Relaxed point defects in Ag2HgGeTeS3 (Cm)

Each is one defect in a periodic cell, named by the atoms that it adds and removes. Nearby atoms may have rearranged, and its site needn't be the most stable one. Unless it was free, the lattice is the bulk crystal's, which may come from another functional.

One interstitial Cu atom (Ag12CuGe6Hg6S18Te6, charge +1), loosely relaxed in r2SCAN+rVV10:
49
Lattice="8.1907 -3.9781 -5.8568 -8.4065 3.9781 -5.9677 8.2986 7.9562 0.0555" pbc="T T T"
S 6.126 6.335 -10.521
S 1.945 2.207 -10.4
Ge 5.891 8.064 -9.054
Hg 1.621 0.011 -9.007
Ge 1.624 3.98 -9.049
Hg 5.445 4.527 -9.009
Cu 7.182 2.447 -8.528
S 4.014 -0.078 -7.811
S -0.181 3.941 -7.763
S 8.223 4.222 -7.822
S 4.035 7.912 -7.84
Te 7.772 0.01 -7.312
Te 3.524 3.865 -7.272
Te -4.685 4.063 -7.267
Te -0.561 7.936 -7.262
Te 7.761 7.879 -7.28
Te 11.92 3.944 -7.198
Ag 4.262 6.269 -5.965
Ag 4.254 9.575 -6.004
Ag 0.207 10.317 -5.964
Ag 4.262 -1.636 -5.877
Ag 4.337 1.46 -5.868
Ag 0.136 2.261 -5.934
Ag 8.366 2.525 -5.922
Ag 0.113 5.547 -5.863
Ag 8.391 -2.394 -5.822
Ag 12.465 1.534 -5.798
Ag -3.994 6.471 -5.754
Ag 8.411 5.558 -5.628
S -2.072 2.009 -4.589
S 2.122 1.773 -4.517
S 6.256 2.189 -4.465
S 6.182 5.728 -4.462
S 2.11 6.187 -4.508
S 2.152 9.768 -4.532
S 6.25 -2.072 -4.446
S 10.298 1.784 -4.44
S -2.053 5.612 -4.444
S 10.437 6.189 -4.37
Ge -2.354 3.74 -3.21
Ge 1.93 7.998 -3.178
Ge 1.863 0.033 -3.101
Hg 1.796 3.957 -3.124
Ge 5.98 3.955 -3.093
Hg 5.865 0.067 -2.968
Hg 10.017 3.989 -2.977
Hg 5.892 7.874 -3.009
S -0.01 0.036 -1.9
S 4.134 3.914 -1.856

One interstitial Cu atom (Ag12CuGe6Hg6S18Te6, charge +3), loosely relaxed in r2SCAN+rVV10:
49
Lattice="8.1907 -3.9781 -5.8568 -8.4065 3.9781 -5.9677 8.2986 7.9562 0.0555" pbc="T T T"
S 1.952 2.196 -10.436
S 6.115 6.197 -10.418
Hg 1.556 0.011 -9.095
Ge 1.736 3.985 -9.088
Ge 5.881 7.975 -9.065
Hg 5.808 4.05 -8.989
Ge 5.677 0.002 -8.931
S -0.139 3.973 -7.849
S 8.183 3.961 -7.793
S 4.025 7.972 -7.82
S 3.872 -0.011 -7.679
Te -4.669 3.97 -7.353
Te 7.811 -0.009 -7.324
Te 3.644 3.986 -7.309
Te 11.941 3.989 -7.261
Te 7.772 7.874 -7.269
Te -0.485 8.024 -7.319
Ag 0.093 2.287 -6.07
Ag 0.084 5.638 -6.047
Ag 8.378 -2.383 -5.9
Ag 4.201 1.636 -5.863
Ag 8.349 2.376 -5.914
Ag 8.355 5.486 -5.865
Ag -4.056 6.296 -5.904
Ag 4.216 6.387 -5.941
Ag 4.251 9.537 -5.929
Ag 0.089 10.41 -5.909
Ag 4.207 -1.637 -5.835
Ag 12.494 1.661 -5.8
S 2.052 6.197 -4.555
S 6.239 -2.177 -4.498
S 2.02 1.775 -4.522
S 10.329 1.79 -4.472
S -2.109 2.242 -4.491
S 6.215 2.176 -4.492
S -2.082 5.73 -4.462
S 6.191 5.747 -4.511
S 10.324 6.164 -4.466
S 2.09 9.756 -4.541
Cu -0.243 3.939 -4.113
Ge 1.826 -0.018 -3.164
Ge 6.039 3.968 -3.154
Ge 1.85 7.981 -3.184
Hg 5.866 -0.009 -3.099
Hg 2.121 4.01 -3.075
Hg 10.061 3.966 -3.071
Hg 5.913 7.915 -3.086
S -0.028 0.012 -1.913
S 4.253 3.968 -1.775

One interstitial Cu atom (Ag12CuGe6Hg6S18Te6, charge -1), loosely relaxed in r2SCAN+rVV10:
49
Lattice="8.1907 -3.9781 -5.8568 -8.4065 3.9781 -5.9677 8.2986 7.9562 0.0555" pbc="T T T"
S 6.003 6.87 -10.832
S 1.867 2.181 -10.251
Hg 5.117 4.392 -10.116
Ge 5.992 8.253 -9.154
Cu 7.022 2.753 -9.083
Ge 1.714 4 -8.916
Hg 1.811 0.02 -8.826
S 8.216 4.193 -8.016
S 4.129 8.067 -7.901
S 4.18 -0.126 -7.709
S -0.073 4.058 -7.588
Te 8.044 -0.025 -7.421
Te 3.779 4.023 -7.398
Te -4.607 4.086 -7.293
Te 7.798 7.836 -7.326
Te -0.603 7.939 -7.262
Te 12.003 3.929 -7.17
Ag 11.762 1.39 -6.186
Ag 8.279 2.503 -6.152
Ag 4.419 6.39 -6.072
Ag 4.338 1.692 -5.992
Ag -4.361 6.516 -5.957
Ag 4.337 9.602 -5.953
Ag 8.385 -2.342 -5.87
Ag 0.027 2.202 -5.946
Ag 4.325 -1.655 -5.752
Ag 8.482 5.46 -5.778
Ag 0.101 10.181 -5.666
Ag 0.072 5.658 -5.638
S 2.121 1.632 -4.663
S 2.235 6.36 -4.662
S -2.201 5.357 -4.558
S -2.033 1.848 -4.453
S 6.306 2.246 -4.547
S 6.294 5.79 -4.523
S 2.228 9.866 -4.506
S 6.355 -1.755 -4.367
S 10.095 1.788 -4.374
S 10.442 6.095 -4.395
Hg 1.744 3.994 -3.588
Ge 1.923 -0.025 -3.159
Ge 6.008 4.011 -3.198
Ge 2.019 8.055 -3.201
Ge -2.197 3.648 -3.142
Hg 6.034 0.3 -2.854
Hg 10.059 3.966 -2.857
Hg 6.085 7.746 -2.819
S 4.031 3.841 -2.252
S 8.447 7.843 -1.756

One interstitial Cu atom (Ag12CuGe6Hg6S18Te6, atomic moments summing to 0.7 μB), loosely relaxed in r2SCAN+rVV10:
49
Lattice="8.1907 -3.9781 -5.8568 -8.4065 3.9781 -5.9677 8.2986 7.9562 0.0555" pbc="T T T"
S 6.09 6.584 -10.726
S 1.905 2.229 -10.378
Hg 5.266 4.33 -9.55
Ge 5.934 8.145 -9.166
Hg 1.696 0.008 -9.031
Ge 1.647 4.003 -8.999
Cu 7.158 2.503 -8.88
S 8.19 4.196 -7.965
S 4.083 7.982 -7.923
S 4.076 -0.072 -7.845
S -0.161 4.03 -7.715
Te 7.869 0.089 -7.433
Te 7.803 7.89 -7.364
Te 3.584 3.957 -7.296
Te -4.669 4.131 -7.3
Te -0.558 7.956 -7.303
Te 11.949 3.971 -7.201
Ag 4.355 6.35 -6.06
Ag 4.311 9.626 -6.077
Ag 4.335 1.558 -5.971
Ag 0.086 2.256 -5.97
Ag 8.373 2.602 -5.989
Ag 8.369 -2.26 -5.906
Ag 4.259 -1.599 -5.875
Ag 12.327 1.544 -5.888
Ag 0.214 10.31 -5.917
Ag 0.165 5.628 -5.785
Ag 8.434 5.566 -5.778
Ag -4.099 6.552 -5.791
S 2.122 1.737 -4.602
S -2.059 1.885 -4.564
S -2.103 5.41 -4.631
S 2.215 6.257 -4.567
S 2.21 9.796 -4.571
S 6.272 -1.908 -4.461
S 6.269 2.214 -4.535
S 6.238 5.747 -4.518
S 10.236 1.796 -4.44
S 10.417 6.171 -4.409
Hg 1.831 3.956 -3.289
Ge 1.877 0.026 -3.151
Ge -2.294 3.661 -3.242
Ge 6.006 3.969 -3.162
Ge 1.958 8.031 -3.208
Hg 10.04 3.988 -2.962
Hg 5.912 0.156 -2.947
Hg 5.952 7.777 -2.941
S 4.131 3.929 -1.981
S 0.039 0.032 -1.891

One interstitial Cu atom (Ag12CuGe6Hg6S18Te6, charge +2, atomic moments summing to 0.7 μB), loosely relaxed in r2SCAN+rVV10:
49
Lattice="8.1907 -3.9781 -5.8568 -8.4065 3.9781 -5.9677 8.2986 7.9562 0.0555" pbc="T T T"
S 1.961 2.191 -10.444
S 6.118 6.204 -10.424
Hg 1.547 0.014 -9.07
Ge 1.731 3.984 -9.101
Ge 5.868 7.978 -9.065
Hg 5.802 4.056 -8.985
Ge 5.676 0.007 -8.926
S -0.146 3.977 -7.881
S 8.177 3.965 -7.806
S 4.018 7.983 -7.824
S 3.865 -0.009 -7.689
Te -4.697 3.97 -7.361
Te 7.79 -0.01 -7.324
Te 3.626 3.991 -7.325
Te 11.922 3.993 -7.272
Te 7.742 7.867 -7.269
Te -0.511 8.019 -7.319
Ag 0.116 2.286 -6.096
Ag 0.107 5.627 -6.048
Ag 8.395 -2.381 -5.897
Ag 4.203 1.651 -5.863
Ag 8.359 2.373 -5.907
Ag -4.029 6.268 -5.89
Ag 4.232 6.381 -5.939
Ag 4.28 9.553 -5.912
Ag 0.112 10.404 -5.893
Ag 4.218 -1.639 -5.828
Ag 12.507 1.676 -5.801
Ag 8.368 5.48 -5.848
S 2.06 6.2 -4.56
S 6.246 -2.177 -4.501
S 2.018 1.78 -4.525
S 10.336 1.795 -4.478
S -2.091 2.246 -4.486
S 6.214 2.179 -4.496
S -2.064 5.731 -4.459
S 6.193 5.743 -4.509
S 10.331 6.162 -4.465
S 2.103 9.76 -4.54
Cu -0.232 3.915 -4.118
Ge 1.812 -0.016 -3.168
Ge 1.841 7.982 -3.187
Hg 5.845 -0.008 -3.098
Hg 2.11 4.019 -3.056
Ge 6.024 3.965 -3.148
Hg 5.907 7.915 -3.074
Hg 10.05 3.963 -3.047
S -0.036 0.003 -1.923
S 4.244 3.958 -1.773

One interstitial B atom (Ag12BGe6Hg6S18Te6, charge +3), loosely relaxed in r2SCAN+rVV10:
49
Lattice="8.1907 -3.9781 -5.8568 -8.4065 3.9781 -5.9677 8.2986 7.9562 0.0555" pbc="T T T"
S 1.944 2.171 -10.42
S 5.982 6.179 -10.444
Ge 1.644 3.977 -9.104
Ge 5.901 7.955 -9.067
Hg 5.631 4.134 -8.896
Hg 1.676 0.182 -8.807
S -0.19 4.3 -7.879
S 4.111 0.08 -7.767
S 8.114 3.846 -7.804
S 4.069 8.119 -7.836
Te 7.992 -0.282 -7.482
Te -0.39 8.242 -7.481
Te -4.783 3.944 -7.282
Te 3.463 4.056 -7.245
Te 11.866 4.123 -7.153
Te 7.744 7.842 -7.241
Ag -0.533 2.45 -6.368
Ag 12.52 1.599 -6.074
Ag 4.584 1.841 -6.111
Ag 0.099 5.899 -5.965
Ag 4.296 6.46 -6.022
Ag 8.575 5.444 -5.948
Ag -4.066 6.321 -5.855
Ag 4.412 -1.445 -5.847
Ag 8.388 2.351 -5.841
Ag 8.441 -2.761 -5.742
Ag 4.319 9.496 -5.725
Ag 0.075 10.186 -5.527
S 6.245 5.569 -4.695
S 10.428 1.7 -4.569
S 2.123 6.417 -4.6
S 6.314 -2.188 -4.469
S -2.023 5.923 -4.538
S 10.478 6.124 -4.536
S 6.298 1.986 -4.448
S 2.195 9.909 -4.374
S 1.339 1.787 -4.27
S -1.857 2.212 -4.197
Ge 1.835 -0.154 -3.199
B -0.22 1.83 -3.17
Ge 6.094 3.838 -3.227
Ge -2.255 4.218 -3.156
Hg 10.18 3.773 -3.119
Ge 1.813 8.09 -3.111
Hg 2.056 4.559 -2.966
Hg 5.459 7.207 -3.044
Hg 5.815 -0.196 -2.891
S -0.208 0.161 -2.16
S 4.251 3.786 -1.951

One interstitial B atom (Ag12BGe6Hg6S18Te6, charge +1), loosely relaxed in r2SCAN+rVV10:
49
Lattice="8.1907 -3.9781 -5.8568 -8.4065 3.9781 -5.9677 8.2986 7.9562 0.0555" pbc="T T T"
S 2.062 2.287 -10.589
S 6.256 6.176 -10.475
Ge 1.75 4.016 -9.16
Hg 5.934 4.026 -9.093
Ge 5.974 7.985 -9.144
Hg 1.733 0.483 -8.869
Ge 9.775 3.528 -8.095
S -0.113 3.769 -7.981
S 4.05 -0.175 -7.892
S 4.126 8.013 -7.907
Te 3.723 3.814 -7.503
Te 7.884 0.041 -7.401
Te 7.866 7.804 -7.372
Te -0.578 8.036 -7.425
Te -4.627 4.053 -7.31
S 7.93 4.313 -7.26
Te 11.923 4.126 -6.843
Ag -0.144 5.542 -6.306
Ag 4.488 6.182 -6.292
Ag 8.49 -2.346 -5.966
Ag 4.206 1.525 -6
Ag 0.049 2.204 -5.966
Ag -3.878 6.457 -6.003
Ag 0.271 10.373 -5.966
Ag 12.642 1.589 -5.856
Ag 4.243 9.607 -5.941
Ag 8.363 2.322 -5.836
Ag 4.367 -1.359 -5.689
Ag 8.365 5.829 -5.278
S 2.087 5.924 -5.127
S 2.054 9.175 -4.654
S 2.087 1.772 -4.558
S -2.085 2.15 -4.551
S -1.964 5.773 -4.567
S 6.386 -2.144 -4.519
S 10.394 1.832 -4.501
S 6.144 2.247 -4.547
S 6.043 5.921 -4.415
S 10.516 6.239 -4.307
B 1.852 7.457 -4.277
Hg 1.763 4.046 -3.355
Ge -2.265 3.978 -3.242
Ge 5.904 4.027 -3.179
Ge 1.861 0.086 -3.082
Hg 5.86 0.088 -3.088
Hg 10.1 3.945 -2.974
Hg 5.66 8.056 -2.953
S -0.04 0.004 -1.947
S 4.063 4.05 -1.939

One interstitial B atom (Ag12BGe6Hg6S18Te6, charge +2, atomic moments summing to 0.6 μB), loosely relaxed in r2SCAN+rVV10:
49
Lattice="8.1907 -3.9781 -5.8568 -8.4065 3.9781 -5.9677 8.2986 7.9562 0.0555" pbc="T T T"
S 6.015 6.212 -10.517
S 1.869 2.1 -10.274
Ge 5.876 7.967 -9.112
Ge 6.013 0.235 -8.954
Ge 1.646 3.957 -9.026
Hg 5.614 4.084 -9.006
Hg 1.716 0.227 -8.476
S 3.974 7.817 -7.994
S 8.125 3.902 -7.818
S -0.172 4.295 -7.78
S 4.136 0.098 -7.68
Te -0.332 8.398 -7.491
Te 8.155 -0.348 -7.378
Te -4.748 4.076 -7.366
Te 3.528 4.13 -7.247
Te 7.633 7.801 -7.225
Te 11.914 3.925 -7.147
Ag -0.583 2.396 -6.345
Ag 3.518 9.478 -6.279
Ag 4.688 1.93 -6.137
Ag 4.472 -1.659 -6.007
Ag 12.485 1.413 -5.985
Ag 8.384 2.294 -5.953
Ag 0.059 6.079 -6.021
Ag 8.58 5.404 -5.885
Ag 4.287 6.569 -5.868
Ag 8.443 -2.799 -5.749
Ag -4.191 6.387 -5.692
Ag 0.173 10.174 -5.274
S 6.254 5.586 -4.688
S 10.376 1.629 -4.568
S -2.044 5.942 -4.584
S 10.526 6.171 -4.587
S 2.09 6.404 -4.595
S 6.325 -2.153 -4.467
S 6.368 2.042 -4.43
S 1.353 1.825 -4.309
S 2.319 9.939 -4.211
S -1.835 2.108 -4.142
Ge 1.86 -0.115 -3.25
Hg 10.047 3.809 -3.299
B -0.207 1.819 -3.183
Ge 6.14 3.899 -3.189
Hg 5.581 7.481 -3.196
Ge 1.852 8.061 -3.075
Hg 2.119 4.533 -2.96
Hg 5.886 -0.118 -2.941
S -0.155 0.16 -2.167
S 4.297 3.721 -1.954

One interstitial O atom (Ag12Ge6Hg6OS18Te6, charge -2), loosely relaxed in r2SCAN+rVV10:
49
Lattice="8.1907 -3.9781 -5.8568 -8.4065 3.9781 -5.9677 8.2986 7.9562 0.0555" pbc="T T T"
S 6.105 6.398 -10.515
S 1.954 2.186 -10.437
Hg 6.069 3.963 -9.184
Ge 1.784 3.975 -9.08
Ge 5.872 8.081 -9.115
Hg 1.689 -0.057 -8.981
S 4.066 -0.087 -7.786
S -0.064 3.988 -7.844
S 4.039 8.036 -7.841
Te 3.855 3.977 -7.534
S 8.137 3.98 -7.53
Te 11.631 3.94 -7.376
Te 7.797 -0.003 -7.333
Te -4.687 4.01 -7.315
Te -0.617 7.935 -7.253
Te 7.77 7.972 -7.334
Ag 4.292 -1.89 -6.001
Ag 4.194 1.655 -5.993
Ag 12.569 1.763 -5.953
Ag 4.281 6.341 -6.012
Ag 8.388 -2.387 -5.923
Ag 0.117 2.36 -5.922
Ag -4.042 6.438 -5.899
Ag 4.357 9.559 -5.892
Ag 0.24 10.468 -5.875
Ag 0.234 5.44 -5.847
Ag 8.416 2.301 -5.732
Ag 8.413 5.661 -5.738
S -2.101 5.49 -4.672
O -0.25 7.945 -4.649
S 6.251 -2.017 -4.474
S 2.102 1.775 -4.508
S -1.999 1.984 -4.466
S 6.165 2.172 -4.537
S 6.198 5.792 -4.503
S 2.216 6.104 -4.513
S 2.196 9.788 -4.515
S 10.44 1.799 -4.423
S 10.443 6.162 -4.434
Ge 1.184 7.946 -3.604
Ge 1.853 -0.014 -3.156
Ge -2.314 3.829 -3.231
Ge 6.041 3.979 -3.172
Hg 1.83 4.014 -3.054
Hg 5.892 0.1 -3.008
Hg 9.983 3.996 -2.934
Hg 5.721 7.831 -2.866
S 4.188 3.973 -1.896
S 8.273 7.909 -1.915

One interstitial O atom (Ag12Ge6Hg6OS18Te6), loosely relaxed in r2SCAN+rVV10:
49
Lattice="8.1907 -3.9781 -5.8568 -8.4065 3.9781 -5.9677 8.2986 7.9562 0.0555" pbc="T T T"
S 6.217 6.128 -10.456
S 2.123 2.043 -10.318
Ge 1.728 3.889 -9.109
Ge 5.912 7.917 -9.134
Hg 5.749 3.947 -9.006
Hg 1.654 -0.103 -8.854
S 4.001 7.739 -8.019
S -0.127 3.873 -7.887
S 4.059 0.022 -7.764
S 8.15 4.07 -7.841
Te -4.674 3.985 -7.438
Te -0.356 7.917 -7.394
Te 11.907 3.93 -7.279
Te 3.593 4.067 -7.328
Te 7.699 7.993 -7.273
Te 8.157 0.099 -6.962
Ag 3.891 9.394 -6.226
Ag 4.324 -1.677 -5.959
Ag 0.108 5.485 -6.002
Ag 0.15 10.347 -6.047
Ag 4.175 1.747 -5.918
Ag 8.404 5.643 -5.89
Ag -3.951 6.252 -5.908
Ag 8.558 -2.415 -5.804
Ag -0.028 2.413 -5.785
Ag 8.319 2.708 -5.78
Ag 4.274 6.429 -5.812
Ag 12.573 1.625 -5.734
S -2.429 2.112 -4.861
S 6.292 -2.228 -4.562
S 10.287 1.627 -4.612
S 2.027 1.931 -4.49
S 6.188 2.215 -4.493
S -1.977 5.696 -4.483
S 6.266 5.79 -4.453
S 2.051 6.169 -4.549
S 10.403 6.293 -4.548
S 2.048 9.756 -4.512
Ge -2.503 3.81 -3.397
Hg 10.068 4.008 -3.289
Ge 1.817 0.098 -3.206
Ge 1.821 7.954 -3.192
Hg 5.92 -0.044 -3.138
Ge 6.083 3.993 -3.112
Hg 5.904 8.096 -3.097
Hg 1.999 4.114 -2.901
O -1.081 3.163 -2.519
S -0.024 0.095 -1.952
S 4.32 3.962 -1.778

One interstitial O atom (Ag12Ge6Hg6OS18Te6, charge +2), loosely relaxed in r2SCAN+rVV10:
49
Lattice="8.1907 -3.9781 -5.8568 -8.4065 3.9781 -5.9677 8.2986 7.9562 0.0555" pbc="T T T"
S 1.975 2.128 -10.367
S 6.234 6.142 -10.417
Ge 1.685 3.939 -9.059
Hg 5.675 3.948 -9.1
Ge 5.948 7.925 -9.079
Hg 1.744 -0.134 -8.929
S 4.068 7.733 -7.909
S -0.18 3.905 -7.841
S 8.077 3.896 -7.822
S 4.131 0.051 -7.746
Te -4.701 3.924 -7.416
Te -0.31 7.93 -7.351
Te 11.871 3.945 -7.255
Te 3.608 4.019 -7.337
Te 7.825 7.982 -7.266
Te 8.328 -0.019 -6.919
Ag 3.973 9.38 -6.108
Ag 0.099 10.399 -6.079
Ag 0.047 5.49 -5.966
Ag 8.343 5.53 -6
Ag -4.155 6.279 -6.007
Ag 4.251 -1.66 -5.93
Ag 4.215 1.734 -5.862
Ag 8.451 -2.549 -5.818
Ag -0.023 2.437 -5.822
Ag 8.393 2.546 -5.837
Ag 4.22 6.343 -5.781
Ag 12.571 1.676 -5.706
S -2.35 2.143 -4.762
S -2.134 5.771 -4.635
S 10.324 6.266 -4.571
S 6.231 -2.219 -4.521
S 10.333 1.714 -4.502
S 2.024 1.869 -4.509
S 6.239 2.202 -4.476
S 6.285 5.794 -4.474
S 2.001 6.113 -4.512
S 1.995 9.688 -4.527
Ge -2.472 3.931 -3.417
Ge 1.809 0.052 -3.201
Hg 10.154 4.084 -3.187
Ge 1.791 7.905 -3.163
Hg 5.884 -0.019 -3.121
Ge 6.15 4.002 -3.122
Hg 5.786 8.033 -3.145
Hg 2.164 3.998 -3.014
O -0.816 3.68 -2.733
S -0.085 0.099 -1.976
S 4.391 4.048 -1.773

One interstitial O atom (Ag12Ge6Hg6OS18Te6, charge +1, atomic moments summing to 0.7 μB), loosely relaxed in r2SCAN+rVV10:
49
Lattice="8.1907 -3.9781 -5.8568 -8.4065 3.9781 -5.9677 8.2986 7.9562 0.0555" pbc="T T T"
S 6.216 6.138 -10.457
S 2.084 2.095 -10.355
Ge 1.72 3.923 -9.097
Ge 5.927 7.923 -9.126
Hg 5.713 3.967 -9.048
Hg 1.688 -0.111 -8.908
S 4.034 7.754 -7.983
S -0.14 3.877 -7.879
S 4.063 0.055 -7.757
S 8.127 3.986 -7.833
Te -4.685 3.985 -7.426
Te -0.339 7.922 -7.392
Te 11.894 3.952 -7.263
Te 3.594 4.057 -7.329
Te 7.75 7.979 -7.283
Te 8.26 0.034 -6.918
Ag 3.922 9.409 -6.192
Ag 0.128 10.369 -6.067
Ag 0.094 5.484 -6.009
Ag 4.283 -1.641 -5.94
Ag 4.163 1.752 -5.879
Ag 8.366 5.588 -5.934
Ag -3.964 6.274 -5.908
Ag 8.54 -2.514 -5.791
Ag 12.581 1.642 -5.768
Ag -0.044 2.406 -5.819
Ag 8.307 2.644 -5.808
Ag 4.259 6.405 -5.813
S -2.4 2.13 -4.816
S 6.268 -2.217 -4.557
S 10.308 1.663 -4.592
S 10.364 6.284 -4.557
S 2.004 1.913 -4.493
S 6.195 2.21 -4.484
S -1.983 5.715 -4.497
S 6.272 5.801 -4.458
S 2.042 6.146 -4.535
S 2.026 9.726 -4.528
Ge -2.495 3.848 -3.379
Hg 10.102 4.023 -3.263
Ge 1.822 0.081 -3.202
Ge 1.824 7.935 -3.182
Hg 5.906 -0.036 -3.121
Ge 6.102 4.001 -3.118
Hg 5.862 8.082 -3.11
Hg 2.05 4.08 -2.961
O -1.037 3.267 -2.497
S -0.043 0.102 -1.954
S 4.34 3.965 -1.782

One interstitial Zn atom (Ag12Ge6Hg6S18Te6Zn, charge +2), loosely relaxed in r2SCAN+rVV10:
49
Lattice="8.1907 -3.9781 -5.8568 -8.4065 3.9781 -5.9677 8.2986 7.9562 0.0555" pbc="T T T"
S 1.897 2.191 -10.466
S 6.059 6.205 -10.438
Ge 1.696 3.981 -9.11
Ge 5.891 7.974 -9.058
Hg 1.608 0.097 -8.958
Ge 5.818 0.223 -9.048
Hg 5.7 4.118 -8.958
S 4.012 0.115 -7.774
S 8.119 3.914 -7.796
S -0.123 4.059 -7.831
S 4.045 8.034 -7.828
Te -0.505 8.023 -7.362
Te 7.817 -0.013 -7.325
Te -4.643 3.944 -7.286
Te 3.546 4.041 -7.297
Te 11.869 4.149 -7.233
Te 7.747 7.895 -7.241
Ag 0.05 2.344 -6.058
Ag 4.291 6.419 -5.957
Ag 8.395 -2.591 -5.947
Ag 4.44 -1.433 -5.892
Ag 4.105 1.742 -5.851
Ag 12.52 1.718 -5.949
Ag 8.576 5.526 -5.936
Ag 0.087 5.663 -5.936
Ag -4.12 6.359 -5.891
Ag 8.335 2.466 -5.759
Ag 4.293 9.486 -5.802
Ag 0.073 10.342 -5.792
S 6.278 5.584 -4.651
S -2.071 5.923 -4.56
S 2.087 6.332 -4.593
S 6.323 -2.183 -4.489
S 10.377 1.757 -4.529
S 6.162 2.067 -4.494
S 10.532 6.048 -4.516
S 2.098 9.84 -4.486
S -2.085 2.307 -4.417
S 1.908 1.758 -4.334
Ge 1.979 -0.202 -3.176
Ge 6.027 3.861 -3.173
Ge 1.778 8.064 -3.16
Zn -0.188 1.864 -3.122
Hg 5.502 7.328 -3.133
Hg 5.928 -0.101 -2.972
Hg 10.084 3.84 -3.033
Hg 1.935 4.477 -2.905
S 8.281 7.741 -2.023
S 4.2 3.943 -1.88

One interstitial Zn atom (Ag12Ge6Hg6S18Te6Zn), loosely relaxed in r2SCAN+rVV10:
49
Lattice="8.1907 -3.9781 -5.8568 -8.4065 3.9781 -5.9677 8.2986 7.9562 0.0555" pbc="T T T"
S 1.937 2.247 -10.451
S 6.073 6.23 -10.455
Ge 1.716 4.038 -9.132
Hg 5.85 4.096 -8.978
Ge 5.86 7.964 -9.032
Ge 5.758 0.129 -8.804
Hg 1.676 0.292 -8.757
Hg 1.695 7.699 -8.634
S -0.147 4.363 -7.964
S 8.237 4.046 -7.902
S 4.119 7.94 -7.648
S 3.981 0.156 -7.502
Te -4.642 4.129 -7.506
Te 7.866 -0.098 -7.358
Te 3.629 4.005 -7.375
Te 11.857 3.952 -7.364
Te 7.718 7.982 -7.197
Te -0.587 7.809 -7.138
Ag -0.908 2.616 -6.443
Ag 8.425 2.345 -6.015
Ag 4.284 9.821 -5.952
Ag 4.137 -1.741 -5.893
Ag 12.525 1.564 -5.896
Ag 8.508 5.493 -5.894
Ag -4.061 6.509 -5.941
Ag 0.15 10.236 -5.857
Ag 8.36 -2.459 -5.824
Ag 4.232 6.229 -5.706
Ag 3.927 1.89 -5.516
Ag 0.131 5.089 -5.355
S 1.914 7.01 -5.109
S 1.626 1.124 -4.802
S 6.21 2.282 -4.608
S 6.189 -2.205 -4.505
S 10.379 1.84 -4.491
S 6.316 5.738 -4.523
S -2.163 5.755 -4.465
S 2.174 10.243 -4.428
S -2.113 2.222 -4.27
S 10.406 5.729 -4.315
Hg 2.449 4.298 -4.016
Zn 0.312 2.777 -3.855
Hg 5.902 0.039 -3.267
Ge 1.868 8.305 -3.341
Ge 1.813 -0.371 -3.175
Ge 6.119 3.978 -3.109
Hg 5.965 7.731 -2.931
S 4.175 4.009 -2.019
S 8.313 7.833 -1.812

One interstitial Zn atom (Ag12Ge6Hg6S18Te6Zn, charge +1, atomic moments summing to 0.7 μB), relaxed in r2SCAN+rVV10:
49
Lattice="8.1907 -3.9781 -5.8568 -8.4065 3.9781 -5.9677 8.2986 7.9562 0.0555" pbc="T T T"
S 6.061 6.207 -10.49
S 1.925 2.21 -10.442
Ge 1.716 3.993 -9.109
Ge 5.881 7.954 -9.084
Hg 5.83 4.109 -8.979
Hg 1.706 0.193 -8.818
Ge 5.761 0.18 -8.821
Hg 1.674 7.698 -8.66
S -0.166 4.303 -7.96
S 8.227 4.025 -7.876
S 4.116 7.992 -7.72
Te 7.971 0.056 -7.466
S 4 0.214 -7.506
Te -4.627 4.12 -7.47
Te 11.886 3.997 -7.297
Te 3.624 4.109 -7.349
Te 7.735 7.956 -7.252
Te -0.609 7.772 -7.16
Ag -1.001 2.569 -6.455
Ag 8.354 -2.257 -5.93
Ag 4.136 -1.652 -5.874
Ag 12.466 1.57 -5.919
Ag 8.398 2.438 -5.885
Ag 8.564 5.523 -5.914
Ag -4.118 6.51 -5.936
Ag 4.322 9.785 -5.944
Ag 0.156 10.137 -5.869
Ag 4.43 6.395 -5.791
Ag 3.849 2.029 -5.536
Ag 0.084 5.109 -5.492
S 2.026 6.779 -4.968
S 1.627 1.16 -4.782
S 6.21 -2.207 -4.555
S 6.167 2.234 -4.61
S 10.368 1.805 -4.467
S 6.385 5.726 -4.501
S -2.181 5.795 -4.488
S 2.183 10.09 -4.457
S 10.42 5.776 -4.293
S -2.124 2.223 -4.226
Hg 2.373 4.336 -3.896
Zn 0.217 2.679 -3.847
Hg 5.867 -0.018 -3.273
Ge 1.881 8.214 -3.267
Ge 1.819 -0.341 -3.13
Ge 6.102 3.944 -3.139
Hg 5.986 7.629 -2.83
S 4.149 3.999 -2.049
S 8.331 7.841 -1.746

One interstitial C atom (Ag12CGe6Hg6S18Te6, charge +2), loosely relaxed in r2SCAN+rVV10:
49
Lattice="8.1907 -3.9781 -5.8568 -8.4065 3.9781 -5.9677 8.2986 7.9562 0.0555" pbc="T T T"
S 2.067 2.314 -10.574
S 6.244 6.117 -10.318
Ge 1.788 4.013 -9.098
Hg 1.724 0.448 -8.953
Hg 5.859 3.875 -9.017
Ge 5.99 7.966 -9.046
Ge 10.001 4.09 -8.296
S 4.008 -0.284 -7.949
S -0.071 3.885 -7.891
S 4.134 8.017 -7.831
Te 3.685 3.8 -7.369
S 8.079 3.89 -7.379
Te -4.679 4.155 -7.376
Te -0.63 7.967 -7.442
Te 7.7 0.158 -7.274
Te 7.934 7.798 -7.338
Te 12.114 3.97 -6.97
Ag 4.263 6.174 -6.183
Ag -0.275 10.468 -6.217
Ag 4.237 1.38 -6.087
Ag -3.883 1.846 -6.146
Ag 0.1 5.591 -6.12
Ag 8.469 -2.251 -5.955
Ag 0.123 2.233 -5.994
Ag -3.862 6.493 -6.033
Ag 4.335 -1.52 -5.715
Ag 12.666 1.493 -5.688
Ag 8.327 5.608 -5.542
Ag 8.364 2.313 -5.437
S 1.949 9.348 -5.287
S 2.076 6.326 -4.763
S 2.141 1.768 -4.587
S -2.024 2.143 -4.598
S -1.979 5.728 -4.611
S 6.38 -2.182 -4.461
S 6.048 2.167 -4.512
S 6.061 5.806 -4.51
S 10.491 1.855 -4.378
S 10.43 6.156 -4.414
C 1.922 7.965 -4.374
Ge -2.296 3.939 -3.266
Ge 1.862 0.007 -3.193
Ge 5.855 3.976 -3.199
Hg 5.797 7.973 -3.142
Hg 5.909 -0.031 -3.01
Hg 1.695 3.558 -2.87
Hg 10.111 4.018 -2.872
S -0.033 0.206 -2.06
S 4.04 4.156 -1.914
